Relaxed structures from a DFT study of the C11b MoSi2(110) / 7.1 F atoms per nm² / C11b MoSi2(110) junction

They can include metastable forms and reference structures, such as a clean host or a free molecule. Learned potentials proposed many of the starting structures, and made any amorphous part.

The stack (F5Mo38Si76), relaxed in r2SCAN under constraints:
119
Lattice="9.0348 0 0 4.4962 7.8366 0 0 0 37" pbc="T T F"
Si 1.114 0.645 6.5
Si 5.632 0.645 6.5
Mo 3.383 1.959 6.5
Mo 7.9 1.959 6.5
Si 5.651 3.273 6.5
Si 10.169 3.273 6.5
Si 3.362 4.564 6.5
Si 7.88 4.564 6.5
Mo 5.631 5.877 6.5
Mo 10.148 5.877 6.5
Si 7.899 7.191 6.5
Si 12.417 7.191 6.5
Mo 0 0 8.764
Mo 4.517 0 8.764
Si 2.268 1.314 8.764
Si 6.786 1.314 8.764
Si 4.497 2.604 8.764
Si 9.014 2.604 8.764
Mo 2.248 3.918 8.764
Mo 6.765 3.918 8.764
Si 4.517 5.232 8.764
Si 9.034 5.232 8.764
Si 6.745 6.523 8.764
Si 11.262 6.523 8.764
Si 1.106 0.645 11.043
Si 5.641 0.653 11.027
Mo 3.385 1.955 11.034
Mo 7.9 1.959 11.023
Si 5.656 3.279 11.045
Si 10.156 3.262 11.047
Si 3.377 4.568 11.048
Si 7.884 4.561 11.029
Mo 5.63 5.877 11.022
Mo 10.144 5.885 10.972
Si 7.89 7.188 11.024
Si 12.417 7.187 11.03
Mo 2.258 3.893 13.215
Si 9.078 5.248 13.191
Si 11.228 6.492 13.191
Mo 4.502 0.026 13.279
Si 2.214 1.297 13.283
Si 6.773 1.282 13.333
Si 4.535 2.644 13.283
Mo 6.809 3.944 13.299
Si 6.78 6.521 13.311
Mo 13.489 7.811 13.3
Si 9.032 2.626 13.421
Si 4.481 5.226 13.43
F 2.303 3.798 15.342
Si 1.112 0.824 15.545
Mo 3.348 2.006 15.504
Si 5.47 3.376 15.534
Si 5.522 0.759 15.589
Mo 7.788 1.894 15.584
Si 7.765 4.41 15.596
Mo 5.764 5.942 15.564
Si 12.608 7.213 15.601
Si 7.857 7.335 15.582
F 11.285 6.301 15.75
F 9.227 5.058 15.8
F 3.111 4.706 17.597
Mo 0.075 0.058 17.811
Si 6.783 1.19 17.848
Si 2.21 1.462 17.811
Si 4.523 2.504 17.81
Mo 6.631 3.87 17.809
Si 4.582 5.375 17.769
Mo 4.468 0.032 17.86
Si 8.986 2.649 17.852
Si 6.84 6.51 17.854
F 10.021 6.076 18.004
Si 10.175 3.319 19.889
Si 7.857 4.572 19.98
Si 12.343 7.166 19.956
Si 1.078 0.675 20.081
Si 5.632 0.673 20.091
Mo 3.363 1.942 20.108
Mo 7.864 1.969 20.082
Si 5.579 3.281 20.067
Mo 5.544 5.862 20.072
Mo 10.081 5.911 20.129
Si 7.815 7.178 20.087
Si 3.285 4.56 20.19
Mo 4.47 0.004 22.341
Mo 8.987 0.003 22.345
Si 2.209 1.321 22.331
Si 6.746 1.317 22.324
Si 4.457 2.614 22.343
Si 8.98 2.622 22.29
Mo 6.716 3.927 22.349
Si 4.461 5.24 22.34
Si 8.977 5.221 22.309
Si 6.698 6.524 22.323
Si 11.221 6.533 22.309
Mo 11.233 3.919 22.376
Si 1.064 0.649 24.596
Si 5.582 0.649 24.596
Mo 3.333 1.963 24.596
Mo 7.85 1.963 24.596
Si 5.601 3.277 24.596
Si 10.118 3.277 24.596
Si 3.312 4.568 24.596
Si 7.83 4.568 24.596
Mo 5.581 5.882 24.596
Mo 10.098 5.882 24.596
Si 7.849 7.195 24.596
Si 12.367 7.195 24.596
Mo 4.467 0.004 26.86
Mo 8.985 0.004 26.86
Si 2.218 1.318 26.86
Si 6.736 1.318 26.86
Si 4.447 2.609 26.86
Si 8.964 2.609 26.86
Mo 6.715 3.922 26.86
Mo 11.233 3.922 26.86
Si 4.466 5.236 26.86
Si 8.984 5.236 26.86
Si 6.695 6.527 26.86
Si 11.212 6.527 26.86

The stack (F5Mo38Si76), relaxed in r2SCAN under constraints:
119
Lattice="9.0348 0 0 4.4962 7.8366 0 0 0 37" pbc="T T F"
Si 1.114 0.645 6.5
Si 5.632 0.645 6.5
Mo 3.383 1.959 6.5
Mo 7.9 1.959 6.5
Si 5.651 3.273 6.5
Si 10.169 3.273 6.5
Si 3.362 4.564 6.5
Si 7.88 4.564 6.5
Mo 5.631 5.877 6.5
Mo 10.148 5.877 6.5
Si 7.899 7.191 6.5
Si 12.417 7.191 6.5
Mo 0 0 8.764
Mo 4.517 0 8.764
Si 2.268 1.314 8.764
Si 6.786 1.314 8.764
Si 4.497 2.604 8.764
Si 9.014 2.604 8.764
Mo 2.248 3.918 8.764
Mo 6.765 3.918 8.764
Si 4.517 5.232 8.764
Si 9.034 5.232 8.764
Si 6.745 6.523 8.764
Si 11.262 6.523 8.764
Si 5.64 0.652 11.024
Mo 3.389 1.948 11.029
Mo 7.902 1.957 11.02
Si 10.161 3.262 11.04
Si 3.376 4.565 11.04
Si 7.88 4.556 11.029
Mo 5.632 5.875 11.02
Mo 10.139 5.894 10.959
Si 7.89 7.188 11.024
Si 12.423 7.187 11.029
Si 1.113 0.645 11.056
Si 5.653 3.274 11.056
Mo 2.251 3.914 13.162
Si 9.078 5.236 13.172
Si 11.238 6.487 13.172
Mo 4.514 0.007 13.277
Si 2.234 1.339 13.321
Si 6.772 1.276 13.3
Si 4.493 2.648 13.321
Mo 6.806 3.923 13.304
Si 6.785 6.517 13.3
Mo 13.508 7.805 13.304
Si 9.053 2.626 13.44
Si 4.48 5.21 13.44
Si 1.141 0.827 15.542
Si 5.482 3.34 15.541
Si 5.531 0.703 15.573
Mo 7.791 1.822 15.558
Mo 3.394 1.94 15.566
Si 7.807 4.339 15.617
Mo 5.805 5.904 15.558
Si 12.649 7.144 15.616
Si 7.9 7.307 15.573
F 9.29 4.974 15.743
F 11.36 6.172 15.742
F 10.167 3.47 17.533
F 3.194 4.663 17.532
Mo 0.118 0.083 17.826
Si 6.794 1.101 17.844
Si 2.363 1.167 17.848
Si 4.578 2.449 17.848
Si 8.812 2.609 17.761
Mo 6.635 3.858 17.826
Si 4.614 5.41 17.761
Si 6.926 6.41 17.844
Mo 9.031 7.806 17.888
F 10.075 6.005 18.047
Si 7.914 4.577 19.944
Si 12.389 7.169 19.944
Si 1.121 0.678 20.086
Si 5.686 0.664 20.109
Mo 3.393 1.942 20.109
Mo 7.945 1.994 20.084
Si 5.621 3.284 20.086
Mo 5.579 5.857 20.084
Si 7.857 7.154 20.109
Si 10.198 3.311 20.197
Si 3.316 4.557 20.197
Mo 10.132 5.907 20.171
Si 6.794 1.32 22.342
Si 9.016 5.233 22.339
Si 6.736 6.52 22.342
Si 11.272 6.539 22.339
Mo 4.513 0.01 22.352
Mo 9.033 0.006 22.366
Si 2.258 1.312 22.367
Si 4.505 2.614 22.367
Si 9.011 2.616 22.355
Mo 2.25 3.917 22.413
Mo 6.763 3.924 22.366
Si 4.509 5.241 22.355
Si 1.112 0.651 24.622
Si 5.63 0.651 24.622
Mo 3.381 1.964 24.622
Mo 7.898 1.964 24.622
Si 5.649 3.278 24.622
Si 10.167 3.278 24.622
Si 3.36 4.569 24.622
Si 7.878 4.569 24.622
Mo 5.629 5.883 24.622
Mo 10.146 5.883 24.622
Si 7.897 7.196 24.622
Si 12.415 7.196 24.622
Mo 4.515 0.005 26.886
Mo 9.033 0.005 26.886
Si 2.266 1.319 26.886
Si 6.784 1.319 26.886
Si 4.495 2.61 26.886
Si 9.012 2.61 26.886
Mo 6.763 3.924 26.886
Mo 11.281 3.924 26.886
Si 4.515 5.237 26.886
Si 9.032 5.237 26.886
Si 6.743 6.528 26.886
Si 11.261 6.528 26.886

The stack (F5Mo38Si76), relaxed in r2SCAN under constraints:
119
Lattice="9.0348 0 0 4.4962 7.8366 0 0 0 37" pbc="T T F"
Si 1.114 0.645 6.5
Si 5.632 0.645 6.5
Mo 3.383 1.959 6.5
Mo 7.9 1.959 6.5
Si 5.651 3.273 6.5
Si 10.169 3.273 6.5
Si 3.362 4.564 6.5
Si 7.88 4.564 6.5
Mo 5.631 5.877 6.5
Mo 10.148 5.877 6.5
Si 7.899 7.191 6.5
Si 12.417 7.191 6.5
Mo 0 0 8.764
Mo 4.517 0 8.764
Si 2.268 1.314 8.764
Si 6.786 1.314 8.764
Si 4.497 2.604 8.764
Si 9.014 2.604 8.764
Mo 2.248 3.918 8.764
Mo 6.765 3.918 8.764
Si 4.517 5.232 8.764
Si 9.034 5.232 8.764
Si 6.745 6.523 8.764
Si 11.262 6.523 8.764
Si 1.104 0.644 11.045
Si 5.64 0.652 11.02
Mo 3.385 1.955 11.035
Mo 7.9 1.959 11.021
Si 5.657 3.281 11.045
Si 10.157 3.262 11.049
Si 3.378 4.569 11.049
Si 7.885 4.56 11.032
Mo 5.631 5.877 11.021
Mo 10.144 5.884 10.974
Si 7.889 7.187 11.02
Si 12.417 7.185 11.032
Mo 2.262 3.894 13.218
Si 9.078 5.244 13.193
Si 11.23 6.49 13.193
Mo 4.504 0.022 13.28
Si 2.211 1.3 13.28
Si 6.776 1.287 13.302
Si 4.537 2.647 13.28
Mo 6.815 3.944 13.305
Si 6.773 6.517 13.302
Mo 13.484 7.807 13.305
Si 9.04 2.632 13.444
Si 4.48 5.224 13.444
F 2.319 3.796 15.344
Si 5.534 0.798 15.541
Si 1.103 0.865 15.546
Mo 3.362 1.995 15.502
Si 5.467 3.392 15.546
Si 7.815 7.352 15.541
Mo 7.779 1.881 15.563
Si 7.781 4.39 15.629
Mo 5.758 5.943 15.564
Si 12.616 7.191 15.629
F 9.2 5.138 15.857
F 11.261 6.332 15.856
F 10.069 3.628 17.649
F 3.103 4.827 17.649
Mo 4.503 0.024 17.825
Mo 0.106 0.143 17.833
Si 6.757 1.137 17.848
Si 2.366 1.261 17.817
Si 4.494 2.494 17.817
Si 8.78 2.658 17.773
Mo 6.588 3.897 17.833
Si 4.586 5.462 17.774
Si 6.912 6.46 17.849
Si 7.914 4.591 19.951
Si 12.376 7.175 19.952
Si 5.664 0.626 20.071
Si 1.125 0.688 20.091
Mo 3.383 1.958 20.115
Mo 7.921 1.996 20.087
Si 5.608 3.284 20.091
Mo 5.588 5.878 20.087
Si 7.9 7.153 20.071
Si 10.19 3.314 20.218
Si 3.316 4.565 20.218
Mo 10.142 5.887 20.231
Si 6.785 1.32 22.337
Si 6.74 6.527 22.337
Mo 4.508 0.016 22.364
Mo 9.03 0.007 22.372
Si 2.257 1.312 22.369
Si 4.504 2.613 22.369
Si 9.005 2.613 22.364
Mo 2.255 3.907 22.433
Mo 6.761 3.925 22.372
Si 4.513 5.244 22.364
Si 9.017 5.236 22.352
Si 11.267 6.539 22.352
Si 1.111 0.65 24.63
Si 5.629 0.65 24.63
Mo 3.38 1.964 24.63
Mo 7.897 1.964 24.63
Si 5.648 3.278 24.63
Si 10.166 3.278 24.63
Si 3.359 4.568 24.63
Si 7.877 4.568 24.63
Mo 5.628 5.882 24.63
Mo 10.145 5.882 24.63
Si 7.896 7.196 24.63
Si 12.414 7.196 24.63
Mo 4.514 0.005 26.894
Mo 9.032 0.005 26.894
Si 2.265 1.319 26.894
Si 6.783 1.319 26.894
Si 4.494 2.609 26.894
Si 9.011 2.609 26.894
Mo 6.762 3.923 26.894
Mo 11.28 3.923 26.894
Si 4.513 5.237 26.894
Si 9.031 5.237 26.894
Si 6.742 6.528 26.894
Si 11.259 6.528 26.894

The stack (F5Mo38Si76), relaxed in r2SCAN under constraints:
119
Lattice="9.0348 0 0 4.4962 7.8366 0 0 0 37" pbc="T T F"
Si 1.114 0.645 6.5
Si 5.632 0.645 6.5
Mo 3.383 1.959 6.5
Mo 7.9 1.959 6.5
Si 5.651 3.273 6.5
Si 10.169 3.273 6.5
Si 3.362 4.564 6.5
Si 7.88 4.564 6.5
Mo 5.631 5.877 6.5
Mo 10.148 5.877 6.5
Si 7.899 7.191 6.5
Si 12.417 7.191 6.5
Mo 0 0 8.764
Mo 4.517 0 8.764
Si 2.268 1.314 8.764
Si 6.786 1.314 8.764
Si 4.497 2.604 8.764
Si 9.014 2.604 8.764
Mo 2.248 3.918 8.764
Mo 6.765 3.918 8.764
Si 4.517 5.232 8.764
Si 9.034 5.232 8.764
Si 6.745 6.523 8.764
Si 11.262 6.523 8.764
Si 1.109 0.646 11.039
Si 5.639 0.642 11.031
Mo 3.38 1.956 11.025
Mo 7.9 1.959 11.019
Si 5.651 3.273 11.038
Si 10.159 3.266 11.048
Si 3.364 4.574 11.037
Si 7.884 4.558 11.016
Mo 5.631 5.873 11.012
Mo 10.144 5.883 10.985
Si 7.889 7.186 11.024
Si 12.405 7.18 11.063
Mo 2.263 3.916 13.206
Si 9.058 5.235 13.169
Mo 4.494 0.011 13.273
Si 2.226 1.308 13.302
Si 6.78 1.284 13.28
Si 4.506 2.612 13.274
Mo 6.8 3.92 13.289
Si 4.5 5.219 13.321
Si 6.769 6.512 13.309
Mo 4.489 7.822 13.28
Si 9.053 2.635 13.416
Si 11.218 6.498 13.418
Si 5.639 3.126 15.447
Si 1.09 0.698 15.538
Mo 3.397 1.915 15.536
Mo 7.816 1.864 15.549
F 2.435 3.996 15.54
Mo 5.683 5.848 15.497
Si 12.451 7.126 15.507
Si 5.657 0.431 15.576
Si 7.767 4.392 15.634
Si 7.841 7.282 15.602
F 9.244 5.061 15.755
Si 3.895 4.471 16.406
F 10.093 3.475 17.614
F 3.077 5.014 17.674
Mo 9.055 0.053 17.813
Si 2.275 1.143 17.821
Si 8.784 2.529 17.807
Mo 6.605 3.789 17.807
Si 6.704 1.146 17.851
Si 4.479 2.47 17.869
Si 6.681 6.373 17.855
Mo 8.948 7.79 17.87
F 9.924 5.975 18.053
Si 5.525 3.327 20.048
Si 7.831 4.565 19.974
Si 12.359 7.13 19.996
Si 5.617 0.647 20.114
Si 1.049 0.664 20.071
Mo 3.318 1.937 20.112
Mo 7.866 1.97 20.094
Si 7.783 7.146 20.093
Si 10.133 3.298 20.21
Si 3.262 4.559 20.165
Mo 5.563 5.874 20.158
Mo 10.06 5.896 20.176
Si 6.72 1.312 22.345
Si 8.95 5.225 22.342
Si 6.672 6.51 22.326
Si 11.205 6.529 22.342
Mo 4.45 0 22.365
Mo 8.96 0.004 22.377
Si 2.193 1.299 22.37
Si 4.438 2.603 22.352
Si 8.944 2.604 22.361
Mo 6.7 3.907 22.373
Mo 11.221 3.909 22.418
Si 4.442 5.23 22.365
Si 1.045 0.64 24.627
Si 5.562 0.64 24.627
Mo 3.313 1.954 24.627
Mo 7.83 1.954 24.627
Si 5.582 3.268 24.627
Si 10.099 3.268 24.627
Si 3.293 4.559 24.627
Si 7.81 4.559 24.627
Mo 5.561 5.873 24.627
Mo 10.079 5.873 24.627
Si 7.83 7.186 24.627
Si 12.347 7.186 24.627
Si 2.199 1.309 26.891
Si 6.716 1.309 26.891
Si 4.427 2.6 26.891
Si 8.945 2.6 26.891
Mo 6.696 3.913 26.891
Mo 11.213 3.913 26.891
Si 4.447 5.227 26.891
Si 8.964 5.227 26.891
Si 6.675 6.518 26.891
Si 11.193 6.518 26.891
Mo 8.944 7.832 26.891
Mo 13.461 7.832 26.891

The stack (F5Mo38Si76), relaxed in r2SCAN under constraints:
119
Lattice="9.0348 0 0 4.4962 7.8366 0 0 0 37" pbc="T T F"
Si 1.114 0.645 6.5
Si 5.632 0.645 6.5
Mo 3.383 1.959 6.5
Mo 7.9 1.959 6.5
Si 5.651 3.273 6.5
Si 10.169 3.273 6.5
Si 3.362 4.564 6.5
Si 7.88 4.564 6.5
Mo 5.631 5.877 6.5
Mo 10.148 5.877 6.5
Si 7.899 7.191 6.5
Si 12.417 7.191 6.5
Mo 0 0 8.764
Mo 4.517 0 8.764
Si 2.268 1.314 8.764
Si 6.786 1.314 8.764
Si 4.497 2.604 8.764
Si 9.014 2.604 8.764
Mo 2.248 3.918 8.764
Mo 6.765 3.918 8.764
Si 4.517 5.232 8.764
Si 9.034 5.232 8.764
Si 6.745 6.523 8.764
Si 11.262 6.523 8.764
Si 5.641 0.649 11.014
Si 1.112 0.651 11.037
Mo 3.384 1.956 11.018
Mo 7.904 1.955 11.011
Si 5.647 3.279 11.023
Mo 5.626 5.885 11.014
Mo 10.143 5.882 10.993
Si 7.9 7.183 11.025
Si 12.419 7.187 11.025
Si 10.156 3.274 11.052
Si 3.371 4.568 11.053
Si 7.898 4.571 11.064
Mo 2.267 3.887 13.23
Mo 6.746 3.919 13.23
Si 11.249 6.504 13.184
Mo 4.521 0.031 13.266
Si 2.239 1.299 13.274
Si 6.789 1.291 13.279
Si 4.536 2.644 13.262
Si 6.775 6.519 13.26
Mo 13.511 7.817 13.303
Si 9.028 2.64 13.378
Si 4.484 5.232 13.409
Si 9.089 5.245 13.464
F 2.361 3.782 15.361
Si 7.893 4.444 15.417
Si 1.17 0.836 15.526
Si 5.594 0.927 15.528
Mo 3.407 1.98 15.494
Si 5.534 3.438 15.497
Si 7.98 7.199 15.51
Mo 7.818 1.957 15.552
Mo 5.822 5.991 15.59
Si 12.66 7.259 15.627
F 11.359 6.312 15.719
F 9.199 6.352 16.505
F 9.958 3.874 17.609
F 3.066 4.948 17.653
Mo 9.127 0.29 17.822
Si 2.367 1.425 17.825
Si 4.489 2.602 17.809
Si 8.756 2.802 17.786
Mo 6.561 4.028 17.799
Si 4.541 5.593 17.779
Mo 4.468 0.157 17.899
Si 6.724 1.26 17.85
Si 6.756 6.72 17.908
Si 12.334 7.311 19.934
Si 7.859 4.719 19.983
Si 1.091 0.828 20.099
Si 5.616 0.762 20.062
Mo 3.34 2.111 20.136
Mo 7.888 2.127 20.087
Si 5.574 3.426 20.066
Mo 5.547 6.015 20.088
Si 7.871 7.286 20.083
Si 10.155 3.444 20.224
Si 3.284 4.697 20.23
Mo 10.109 6.011 20.221
Si 6.747 1.454 22.334
Si 6.704 6.663 22.343
Si 11.228 6.674 22.348
Mo 4.473 0.15 22.366
Mo 8.994 0.14 22.372
Si 2.221 1.45 22.374
Si 4.469 2.749 22.367
Si 8.968 2.746 22.365
Mo 11.251 4.045 22.438
Mo 6.724 4.063 22.369
Si 4.474 5.379 22.37
Si 8.982 5.369 22.353
Si 1.073 0.786 24.63
Si 5.59 0.786 24.63
Mo 3.341 2.1 24.63
Mo 7.859 2.1 24.63
Si 5.61 3.413 24.63
Si 10.127 3.413 24.63
Si 3.321 4.704 24.63
Si 7.838 4.704 24.63
Mo 5.589 6.018 24.63
Mo 10.107 6.018 24.63
Si 7.858 7.332 24.63
Si 12.375 7.332 24.63
Mo 4.476 0.14 26.894
Mo 8.993 0.14 26.894
Si 2.227 1.454 26.894
Si 6.745 1.454 26.894
Si 4.456 2.745 26.894
Si 8.973 2.745 26.894
Mo 6.724 4.059 26.894
Mo 11.242 4.059 26.894
Si 4.475 5.372 26.894
Si 8.993 5.372 26.894
Si 6.704 6.663 26.894
Si 11.221 6.663 26.894

The stack (F5Mo38Si76), relaxed in r2SCAN under constraints:
119
Lattice="9.0348 0 0 4.4962 7.8366 0 0 0 37" pbc="T T F"
Si 1.114 0.645 6.5
Si 5.632 0.645 6.5
Mo 3.383 1.959 6.5
Mo 7.9 1.959 6.5
Si 5.651 3.273 6.5
Si 10.169 3.273 6.5
Si 3.362 4.564 6.5
Si 7.88 4.564 6.5
Mo 5.631 5.877 6.5
Mo 10.148 5.877 6.5
Si 7.899 7.191 6.5
Si 12.417 7.191 6.5
Mo 0 0 8.764
Mo 4.517 0 8.764
Si 2.268 1.314 8.764
Si 6.786 1.314 8.764
Si 4.497 2.604 8.764
Si 9.014 2.604 8.764
Mo 2.248 3.918 8.764
Mo 6.765 3.918 8.764
Si 4.517 5.232 8.764
Si 9.034 5.232 8.764
Si 6.745 6.523 8.764
Si 11.262 6.523 8.764
Si 5.637 0.651 11.037
Mo 3.385 1.951 11.022
Mo 7.902 1.95 11.013
Si 10.148 3.252 11.038
Si 3.369 4.562 11.021
Si 7.89 4.559 11.039
Mo 5.634 5.886 10.995
Mo 10.139 5.884 10.975
Si 12.414 7.196 11.03
Si 1.113 0.649 11.069
Si 5.663 3.272 11.06
Si 7.884 7.187 11.055
Mo 2.279 3.921 13.189
Mo 6.762 3.911 13.232
Si 9.073 5.217 13.248
Si 4.534 5.265 13.237
Si 11.217 6.49 13.2
Si 2.222 1.335 13.335
Si 6.785 1.282 13.335
Si 4.533 2.614 13.298
Mo 8.998 7.835 13.295
Mo 13.502 7.812 13.288
Si 6.803 6.476 13.379
Si 9.03 2.685 13.54
Si 3.547 4.379 15.285
Mo 3.407 1.962 15.545
Mo 5.593 5.896 15.536
Si 5.516 0.73 15.613
Si 1.112 0.902 15.607
Mo 7.789 1.815 15.573
Si 5.745 3.322 15.574
Si 12.622 7.227 15.62
Si 7.885 7.276 15.588
F 9.219 5.028 15.815
F 11.264 6.329 15.905
Si 8.757 3.798 16.752
F 10.112 3.554 17.586
Si 2.351 1.229 17.842
Si 4.499 2.534 17.829
F 3.119 4.877 17.789
Si 4.639 5.496 17.833
Si 6.95 6.423 17.777
Mo 4.535 0.033 17.921
Mo 0.12 0.121 17.866
Si 6.83 1.363 17.914
Mo 6.583 3.931 17.899
F 10.058 6.072 18.09
Si 7.937 4.576 19.924
Si 5.663 0.713 20.123
Si 1.088 0.77 20.074
Mo 3.367 1.991 20.15
Si 5.604 3.331 20.108
Mo 5.584 5.919 20.15
Si 7.84 7.199 20.124
Si 12.404 7.228 20.076
Mo 7.882 2.001 20.192
Si 10.174 3.34 20.198
Si 3.31 4.59 20.242
Mo 10.125 5.956 20.214
Mo 4.496 0.046 22.405
Mo 9.02 0.042 22.419
Si 2.241 1.35 22.383
Si 6.776 1.36 22.364
Si 4.49 2.65 22.396
Si 9.002 2.657 22.393
Mo 6.746 3.967 22.411
Si 4.501 5.281 22.392
Si 8.998 5.271 22.361
Si 6.731 6.565 22.368
Si 11.257 6.581 22.385
Mo 11.265 3.957 22.455
Si 1.101 0.691 24.661
Si 5.618 0.691 24.661
Mo 3.369 2.005 24.661
Mo 7.886 2.005 24.661
Si 5.637 3.318 24.661
Si 10.155 3.318 24.661
Si 3.349 4.609 24.661
Si 7.866 4.609 24.661
Mo 5.617 5.923 24.661
Mo 10.134 5.923 24.661
Si 7.886 7.237 24.661
Si 12.403 7.237 24.661
Mo 4.504 0.045 26.925
Mo 9.021 0.045 26.925
Si 2.255 1.359 26.925
Si 6.772 1.359 26.925
Si 4.483 2.65 26.925
Si 9.001 2.65 26.925
Mo 6.752 3.964 26.925
Mo 11.269 3.964 26.925
Si 4.503 5.278 26.925
Si 9.02 5.278 26.925
Si 6.731 6.568 26.925
Si 11.249 6.568 26.925

The stack (F5Mo38Si76), relaxed in r2SCAN under constraints:
119
Lattice="9.0348 0 0 4.4962 7.8366 0 0 0 37" pbc="T T F"
Si 1.114 0.645 6.5
Si 5.632 0.645 6.5
Mo 3.383 1.959 6.5
Mo 7.9 1.959 6.5
Si 5.651 3.273 6.5
Si 10.169 3.273 6.5
Si 3.362 4.564 6.5
Si 7.88 4.564 6.5
Mo 5.631 5.877 6.5
Mo 10.148 5.877 6.5
Si 7.899 7.191 6.5
Si 12.417 7.191 6.5
Mo 0 0 8.764
Mo 4.517 0 8.764
Si 2.268 1.314 8.764
Si 6.786 1.314 8.764
Si 4.497 2.604 8.764
Si 9.014 2.604 8.764
Mo 2.248 3.918 8.764
Mo 6.765 3.918 8.764
Si 4.517 5.232 8.764
Si 9.034 5.232 8.764
Si 6.745 6.523 8.764
Si 11.262 6.523 8.764
Si 1.114 0.65 11.023
Si 5.642 0.64 11.02
Mo 3.381 1.962 11.021
Mo 7.902 1.957 11.009
Si 5.648 3.276 11.023
Si 10.161 3.276 11.046
Si 3.363 4.572 11.046
Mo 5.631 5.875 11.009
Mo 10.151 5.873 11.004
Si 7.899 7.18 11.02
Si 7.902 4.567 11.05
Si 12.403 7.174 11.05
Mo 4.507 0.018 13.247
Mo 2.268 3.885 13.25
Si 2.249 1.27 13.274
Si 6.794 1.297 13.255
Si 4.545 2.6 13.274
Si 9.044 2.623 13.33
Mo 6.776 3.913 13.26
Si 4.486 5.216 13.33
Si 6.756 6.508 13.256
Mo 4.496 7.825 13.26
Si 9.082 5.239 13.408
Si 11.233 6.485 13.408
Mo 3.446 1.851 15.44
F 2.425 3.614 15.36
Si 1.133 0.613 15.513
Si 5.707 0.613 15.524
Mo 7.888 1.925 15.525
Si 5.67 3.24 15.513
Si 7.886 4.566 15.462
Mo 5.667 5.871 15.525
Si 7.891 7.11 15.524
Si 12.412 7.188 15.462
F 10.484 5.299 16.862
F 3.428 1.882 17.635
F 10.383 3.041 17.646
F 3.457 4.263 17.645
Si 6.633 1.443 17.81
Si 8.936 2.36 17.783
Mo 6.971 3.987 17.762
Si 4.768 5.179 17.783
Si 6.71 6.721 17.81
Mo 13.37 7.693 17.762
Mo 4.469 0.085 17.857
Si 8.948 5.448 17.852
Si 11.119 6.706 17.852
Si 1.125 0.676 19.928
Si 5.62 3.28 19.928
Si 5.651 0.702 20.066
Mo 3.38 1.966 20.119
Mo 7.933 1.988 20.064
Si 7.909 4.566 20.064
Mo 5.59 5.864 20.064
Mo 10.124 5.92 20.117
Si 7.842 7.203 20.066
Si 12.401 7.168 20.065
Si 10.198 3.315 20.177
Si 3.312 4.56 20.177
Mo 4.508 0.018 22.322
Mo 9.028 0.02 22.329
Si 2.255 1.326 22.3
Si 6.778 1.337 22.318
Si 4.494 2.623 22.3
Si 9.009 2.617 22.334
Mo 6.753 3.934 22.329
Si 4.51 5.244 22.334
Si 9.012 5.246 22.349
Si 6.73 6.542 22.318
Si 11.262 6.549 22.349
Mo 11.268 3.945 22.388
Si 1.105 0.662 24.595
Si 5.623 0.662 24.595
Mo 3.374 1.976 24.595
Mo 7.891 1.976 24.595
Si 5.642 3.29 24.595
Si 10.16 3.29 24.595
Si 3.353 4.581 24.595
Si 7.871 4.581 24.595
Mo 5.622 5.894 24.595
Mo 10.139 5.894 24.595
Si 7.89 7.208 24.595
Si 12.408 7.208 24.595
Mo 4.508 0.017 26.859
Mo 9.026 0.017 26.859
Si 2.26 1.331 26.859
Si 6.777 1.331 26.859
Si 4.488 2.621 26.859
Si 9.005 2.621 26.859
Mo 6.757 3.935 26.859
Mo 11.274 3.935 26.859
Si 4.508 5.249 26.859
Si 9.025 5.249 26.859
Si 6.736 6.54 26.859
Si 11.254 6.54 26.859
